Relaxed surfaces of Pd3S2Se6 (R-3)

Miller indices refer to the conventional cell with roughly a = 8.6 Å, c = 10.3 Å. A slab's termination, or an adsorbate's site, needn't be the most stable one. Unless it was free, the lattice is the bulk crystal's, which may come from another functional.

A (10-11) slab (6 Pd, 4 S and 12 Se atoms), relaxed in r2SCAN+rVV10 with the first 11 atoms held:
22
Lattice="6.0536 0 0 -0.2127 6.0499 0 0 0 24.7335" pbc="T T F"
Se 3.172 1.932 10.134
S 4.861 5.035 10.245
Pd 5.522 2.584 10.841
Pd 2.389 5.609 10.841
S 0.13 0.134 11.437
Se 1.818 3.237 11.548
Se 3.171 0.179 13.237
Se 4.71 3.127 13.186
Pd 5.309 5.499 13.864
Se 0.068 1.822 14.542
Se 1.606 4.769 14.491
Se 4.981 3.502 7.104
Se 3.47 0.43 7.192
Pd 5.514 5.784 7.929
Se 0.261 2.121 8.421
Se 1.862 5.046 8.374
Se 3.064 1.783 16.517
S 4.658 4.815 16.702
Pd 5.421 2.474 17.043
Pd 2.207 5.474 17.041
S 0.089 0.115 17.657
Se 1.634 3.179 17.822

A (02-21) slab (9 Pd, 6 S and 18 Se atoms), relaxed in r2SCAN+rVV10 with the first 11 atoms held:
33
Lattice="8.4093 0 0 -3.8985 7.4511 0 0 0 25.6129" pbc="T T F"
Se 0.954 0.844 11.372
Se 6.133 2.477 11.405
S 0.799 4.607 11.371
Se 4.204 5.067 12.198
Pd -0.153 2.638 12.789
Pd -2.102 6.364 12.789
Pd 2.102 6.364 12.789
Se 3.899 0.209 13.38
S 7.304 0.669 14.207
Se 1.97 2.799 14.173
Se -1.261 4.432 14.206
S 3.39 3.076 7.406
Se 1.076 5.747 7.805
Se -0.042 3.676 7.912
S 4.999 2.162 8.119
Pd 2.122 3.902 9.27
Pd 6.353 3.886 9.315
Pd 4.085 0.046 9.358
Se 4.219 5.169 9.844
Se 2.91 1.882 10.608
S -0.838 5.625 10.59
Se 6.284 0.263 10.716
S -3.39 7.117 14.754
Se 5.133 3.385 14.977
Se 1.914 5.018 14.972
Se 3.867 0.243 15.792
Pd 1.571 1.441 16.19
Pd 4.069 5.236 16.238
Pd 6.082 1.479 16.266
Se -0.364 2.777 16.984
Se 3.048 7.055 17.668
Se -2.51 5.431 17.848
Se 0.791 0.285 18.221

A (21-34) slab (18 Pd, 12 S and 36 Se atoms), relaxed in r2SCAN+rVV10 with the first 34 atoms held:
66
Lattice="6.0536 0 0 0.4254 19.3392 0 0 0 28.6416" pbc="T T F"
Se 2.244 16.305 11.58
Pd 2.601 4.199 11.669
Se 3.385 11.431 11.757
Se 5.135 14.731 12.045
Se 1.819 0.484 12.147
S 0.13 3.839 12.414
Pd 5.522 1.325 12.614
Pd 5.735 10.995 12.614
S 5.286 18.151 12.814
Se 3.171 2.167 13.081
Se 0.28 7.259 13.183
Se 2.031 10.559 13.472
Se 3.172 5.685 13.648
Pd 2.814 17.791 13.56
Se 4.922 8.984 13.936
Se 2.032 14.076 14.039
S 6.396 17.432 14.306
Pd 5.522 5.248 14.505
Pd 5.735 14.918 14.505
S 5.073 12.404 14.705
Se 3.384 15.76 14.972
Se 0.068 1.513 15.075
Se 1.818 4.812 15.363
Pd 2.601 12.045 15.451
Se 3.385 19.277 15.539
Se 4.71 3.237 15.828
Se 1.819 8.33 15.93
S 6.183 11.685 16.197
Pd 5.522 9.171 16.397
Pd 5.735 18.841 16.397
S 4.861 6.658 16.597
Se 3.171 10.013 16.864
Se 6.334 15.105 16.966
Se 2.031 18.405 17.254
Se 1.605 11.377 7.959
S 5.335 14.563 8.049
S 4.803 9.909 8.732
Pd 5.372 12.181 8.687
Pd 3.126 15.236 8.699
S 0.718 15.93 8.717
Se 3.051 12.888 9.057
Pd 2.46 9.563 9.458
Se 3.648 17.319 9.909
Se 1.841 5.947 10.049
S 6.218 9.118 10.12
Pd 5.592 6.834 10.563
Se 3.24 7.691 10.836
Pd 5.982 16.834 10.807
S 4.946 4.529 10.886
Se 0.328 12.935 11.241
Pd 2.421 6.31 17.367
Se 3.123 13.536 17.505
Se 5.026 16.891 17.737
Se 1.559 2.586 17.874
S 6.062 5.991 18.059
Pd 5.366 3.577 18.22
Pd 5.485 13.047 18.182
Se 2.963 4.231 18.771
Se 6.106 9.466 18.887
Se 1.692 12.743 19.164
Se 2.938 7.825 19.4
Se 4.712 11.181 19.598
Pd 5.312 7.354 20.048
Se 5.876 3.673 20.631
Se 1.517 7.014 21.044
Se 4.6 5.416 21.386

A (11-23) slab (12 Pd, 8 S and 24 Se atoms), relaxed in r2SCAN+rVV10 with the first 22 atoms held:
44
Lattice="6.0536 0 0 0.2127 13.7235 0 0 0 27.5295" pbc="T T F"
Pd 2.601 5.722 11.484
Pd 5.735 12.584 11.484
S 0.13 5.469 12.273
Se 2.031 12.27 12.394
Se 1.819 2.109 12.47
Se 0.28 8.963 12.563
Pd 5.522 3.007 12.817
Se 4.922 10.775 13.071
Se 3.171 3.905 13.164
Se 3.172 7.467 13.24
S 4.861 0.545 13.361
Pd 2.389 0.291 14.15
Pd 5.522 7.153 14.15
S 5.97 0.038 14.938
Se 1.818 6.839 15.059
Se 1.819 10.401 15.136
Se 0.068 3.532 15.228
Pd 5.522 11.299 15.482
Se 4.71 5.344 15.736
Se 3.171 12.197 15.829
Se 2.959 2.036 15.905
S 4.861 8.837 16.027
Se 1.894 12.492 7.273
S 4.963 10.737 7.71
Se 3.266 0.346 8.026
Pd 5.641 12.966 8.185
Pd 2.683 10.576 8.576
S 0.294 10.118 9.173
Se 1.889 7.06 9.541
Se 0.223 0.7 9.918
Pd 5.673 7.992 9.951
Se 3.339 8.845 10.127
Se 4.861 2.472 10.412
Se 3.441 12.554 10.54
S 4.939 5.852 10.66
Pd 5.299 1.676 16.7
Pd 2.416 8.568 16.747
S 6.101 8.297 17.555
Se 1.524 1.522 17.68
Se 6.149 11.991 17.934
Se 4.543 0.052 18.391
Se 3.047 10.174 18.554
Pd 5.477 9.956 19.187
Se 1.599 9.814 20.303

A (21-34) slab (18 Pd, 12 S and 36 Se atoms), relaxed in r2SCAN+rVV10 with the first 28 atoms held:
66
Lattice="6.0536 0 0 0.4254 19.3392 0 0 0 27.4171" pbc="T T F"
Pd 5.735 7.072 11.39
Pd 5.947 16.742 11.39
S 5.073 4.558 11.589
Se 3.384 7.914 11.857
Se 0.493 13.006 11.959
Se 2.244 16.305 12.247
Pd 2.601 4.199 12.335
Se 3.385 11.431 12.423
Se 5.135 14.731 12.712
Se 1.819 0.484 12.814
S 0.13 3.839 13.081
Pd 5.522 1.325 13.281
Pd 5.735 10.995 13.281
S 5.286 18.151 13.481
Se 3.171 2.167 13.748
Se 0.28 7.259 13.85
Se 2.031 10.559 14.138
Pd 2.814 17.791 14.227
Se 3.172 5.685 14.315
Se 4.922 8.984 14.603
Se 2.032 14.076 14.705
S 6.396 17.432 14.972
Pd 5.522 5.248 15.172
Pd 5.735 14.918 15.172
S 5.073 12.404 15.372
Se 3.384 15.76 15.639
Se 0.068 1.513 15.741
Se 1.818 4.812 16.03
Se 2.103 17.074 7.154
S 5.167 15.319 7.417
Se 3.716 18.605 7.938
Pd 5.866 17.47 8.136
Pd 2.887 15.042 8.254
Se 3.437 3.392 8.645
Se 2.069 11.434 8.691
S 0.495 14.503 8.779
Pd 5.848 12.278 9.217
S 5.094 10.042 9.49
Se 3.53 13.104 9.551
Pd 5.637 3.136 9.701
Se 0.727 18.682 10.007
Se 1.999 2.771 10.335
Pd 2.726 9.752 10.354
Se 3.649 16.873 10.455
Se 4.87 1.02 10.744
Se 2.005 6.228 10.884
S 0.38 9.326 10.92
Pd 2.649 12.109 16.171
Se 3.335 19.274 16.28
Se 4.799 3.261 16.513
Se 1.832 8.541 16.653
S 6.241 11.729 16.877
Pd 5.698 18.806 16.962
Pd 5.537 9.343 17.074
S 4.958 6.85 17.351
Se 3.206 10.145 17.658
Se 6.344 15.253 17.655
Pd 2.456 6.444 17.776
Se 1.903 18.523 17.954
Se 3.17 13.647 18.195
Se 4.938 16.95 18.38
S 0.279 6.204 18.659
Pd 5.547 13.206 18.882
Se 6.116 9.595 19.532
Se 1.745 12.881 19.857
Se 4.846 11.322 20.279

A (01-15) slab (18 Pd, 12 S and 36 Se atoms), relaxed in r2SCAN+rVV10 with the first 24 atoms held:
66
Lattice="8.7102 0 0 4.3551 13.0159 0 0 0 25.975" pbc="T T F"
Se 3.415 7.691 11.046
Se 10.908 11.04 11.023
Pd 2.178 1.84 11.307
Pd 6.533 1.84 11.307
Se 6.512 5.655 11.592
Se 5.295 9.004 11.568
Se 3.138 4.082 12.013
S 4.355 0.803 12.298
S 8.71 8.606 12.27
Pd 8.71 11.212 12.284
Se 9.927 5.327 12.554
Se 7.77 0.405 12.999
Se 6.553 3.754 12.976
Pd 6.533 7.569 13.26
Pd 10.888 7.569 13.26
Se 0.94 1.718 13.521
Se 6.512 11.385 13.545
Se 11.849 9.812 13.966
S 4.355 1.32 14.223
Pd 4.355 3.926 14.237
S 4.355 6.533 14.251
Se 9.927 11.057 14.507
Se 6.553 9.483 14.929
Se 7.77 6.135 14.952
Se 7.705 9.26 7.172
S 8.7 1.36 7.629
Se 9.641 10.366 7.594
Se 10.919 7.157 7.671
Se 7.584 5.679 8.131
Pd 7.471 3.203 8.35
Pd 1.376 3.028 8.428
Se 5.637 6.876 8.499
S 4.316 10.041 8.463
Pd 4.277 12.325 8.584
Se 3.439 1.804 9.04
Se 2.219 5.356 9.121
Pd 6.5 9.098 9.361
Pd 10.881 9.08 9.351
Se 5.268 3.226 9.556
Se 10.781 12.916 9.606
Se 7.544 11.337 10.039
S 8.722 8.099 10.294
S 8.732 3.032 10.427
Pd 8.756 5.563 10.375
Se 5.651 12.612 10.609
Pd 2.214 0.312 15.22
Pd 6.508 0.296 15.192
Se 9.557 7.559 15.385
Se 2.208 4.059 15.488
Se 7.317 2.551 15.923
Pd 4.39 9.555 16.135
S 4.349 6.864 16.299
S 4.323 12.558 16.288
Se 5.437 3.783 16.487
Se 7.782 11.96 16.907
Se 2.435 2.228 16.961
Pd 2.165 5.969 17.027
Pd 6.487 5.948 17.113
Se 5.352 0.045 17.388
Pd 8.848 2.678 17.773
S 8.763 5.026 17.969
S 8.676 0.387 18.101
Se 11.592 9.63 18.149
Se 5.549 9.642 18.326
Se 10.828 7.605 18.851
Se 6.501 7.665 18.895

A (3-2-12) slab (15 Pd, 10 S and 30 Se atoms), relaxed in r2SCAN+rVV10 with the first 27 atoms held:
55
Lattice="8.4093 0 0 0.3062 10.6028 0 0 0 27.9244" pbc="T T F"
Se 3.898 4.077 11.478
Se 5.827 1.371 11.594
Pd 1.796 5.497 11.603
Pd 6.001 5.497 11.603
Se 6.175 9.622 11.612
Se 8.104 6.916 11.728
Se 0.954 10.424 12.107
S 3.1 7.626 12.355
Pd 7.95 1.984 12.845
S 4.697 6.946 13.334
Se 6.843 4.148 13.583
Se 8.103 7.655 13.961
Se 1.664 2.597 14.096
Se 1.622 4.949 14.077
Pd 1.796 9.075 14.086
Pd 6.001 9.075 14.086
Se 3.899 10.494 14.211
Se 4.853 3.399 14.59
S 6.998 0.6 14.838
Pd 3.745 5.562 15.328
S 0.493 10.523 15.818
Se 2.638 7.725 16.066
Se 3.592 0.63 16.445
Pd 1.49 2.049 16.57
Pd 5.695 2.049 16.57
Se 5.869 6.175 16.579
Se 5.827 8.527 16.561
Se 0.877 3.238 7.377
Se 8.165 1.295 8.104
Pd 8.406 5.312 8.417
Se 7.384 7.499 8.739
Se 2.208 8.471 8.947
Se 2.206 6.156 9.102
Pd 1.925 1.944 9.187
Pd 6.14 2.118 9.225
Se 3.956 3.275 9.229
Se 5.276 6.914 9.557
S 7.181 4.094 9.998
Pd 4.091 8.986 10.421
Se 2.673 0.531 11.032
S 0.42 3.478 11.048
Se 7.805 3.444 16.629
Se 0.639 6.939 16.984
S 2.798 4.113 17.394
Pd 7.972 9.04 17.695
S 4.476 3.463 18.376
Se 6.744 0.648 18.57
Se 0.668 1.247 18.918
Se 7.848 4.141 18.882
Pd 1.565 5.481 18.929
Pd 5.692 5.435 18.99
Se 1.542 9.586 19.078
Se 3.636 6.545 19.724
S 6.999 7.273 19.813
S 0.333 6.654 20.575

A (11-23) slab (12 Pd, 8 S and 24 Se atoms), relaxed in r2SCAN+rVV10 with the first 14 atoms held:
44
Lattice="6.0536 0 0 0.2127 13.7235 0 0 0 25.5416" pbc="T T F"
S 5.073 5.976 10.696
Pd 2.601 5.722 11.484
Pd 5.735 12.584 11.484
S 0.13 5.469 12.273
Se 2.031 12.27 12.394
Se 1.819 2.109 12.47
Se 0.28 8.963 12.563
Pd 5.522 3.007 12.817
Se 4.922 10.775 13.071
Se 3.171 3.905 13.164
Se 3.172 7.467 13.24
S 4.861 0.545 13.361
Pd 2.389 0.291 14.15
Pd 5.522 7.153 14.15
Se 1.973 12.489 7.179
Se 3.359 0.407 7.748
S 5.033 10.778 7.74
Se 3.451 4.349 7.94
Pd 5.73 13.04 8.035
Pd 2.751 10.722 8.672
Pd 5.654 4.276 9.02
S 0.351 10.295 9.244
Se 1.994 7.31 9.644
Se 2.012 3.985 9.709
Se 0.323 0.621 9.869
Pd 5.762 8.172 10.074
Se 3.416 9.064 10.322
Se 4.872 2.359 10.373
Se 3.431 12.726 10.552
S 6.009 0.046 14.941
Se 1.822 6.674 15.029
Se 1.813 10.557 15.144
Se 0.071 3.62 15.197
Pd 5.523 11.426 15.458
Se 4.773 5.408 15.754
Se 3.185 12.289 15.912
Se 2.942 2.081 15.961
S 4.957 8.971 16.038
Pd 2.431 8.6 16.484
Pd 5.322 1.758 16.712
S 0.282 8.51 17.418
Se 1.518 1.61 17.731
Se 6.085 11.986 17.867
Se 4.625 0.094 18.364

A (4-2-23) slab (18 Pd, 12 S and 36 Se atoms), relaxed in r2SCAN+rVV10 with the first 26 atoms held:
66
Lattice="8.4093 0 0 -3.8985 14.3963 0 0 0 26.5018" pbc="T T F"
Se -0.307 1.97 11.041
S -1.105 5.616 11.293
Se 2.944 12.846 11.274
Se -2.276 13.721 11.622
Se -2.235 11.407 12.046
S 0.493 5.116 12.375
Se 0.954 12.282 12.395
Se -0.306 8.762 12.627
Pd 3.745 0.144 12.749
Pd 1.796 7.342 12.749
Pd 6.001 7.342 12.749
Se 3.898 5.922 12.87
Se 2.638 2.402 13.102
S 3.1 9.569 13.122
Se 5.827 3.277 13.451
Se 5.869 0.963 13.875
Se 0.648 1.838 14.224
S 4.697 9.068 14.204
Se 3.899 12.714 14.456
Pd -0.459 4.096 14.578
Pd -2.409 11.295 14.578
Pd 1.796 11.295 14.578
Se -0.307 9.875 14.699
Se -1.567 6.355 14.931
S -1.105 13.521 14.951
Se 1.622 7.229 15.28
Se 0.057 11.791 7.129
S 3.251 13.058 7.228
S -3.016 12.963 7.351
Pd -2.077 10.944 8.054
Pd 2.26 11.198 8.153
Se 4.25 9.999 8.479
Se -0.31 1.46 8.749
Pd 6.087 0.059 8.847
Pd 1.81 0.158 8.786
Se 1.105 4.693 8.887
Se 0.009 13.262 8.959
S 3.055 2.053 9.343
Pd -0.101 6.7 9.391
Se -1.223 8.955 9.444
Se 2.029 7.607 10.094
Se 1.593 9.936 10.139
S 4.841 1.529 10.295
Se 5.154 8.288 10.564
Se 3.92 4.885 10.745
Pd 6.031 3.507 10.936
Pd 1.774 3.448 10.968
Pd 3.944 10.505 11.013
Se 1.537 4.969 15.819
S 0.558 12.982 15.968
Se 4.858 5.841 16.07
Pd 3.749 8.056 16.275
Pd 1.56 0.789 16.38
Pd 5.6 0.784 16.359
Se 3.579 2.267 16.387
Se 3.881 13.777 16.572
S 7.044 2.85 16.696
Se 2.597 10.255 16.822
Se -2.591 11.048 17.128
Se 5.74 8.759 17.55
S 0.258 2.346 17.707
Se 0.619 9.69 17.902
Pd -0.438 11.892 18.054
Se -1.436 14.164 18.504
Se 4.716 0.616 18.744
Se 1.394 12.812 19.418
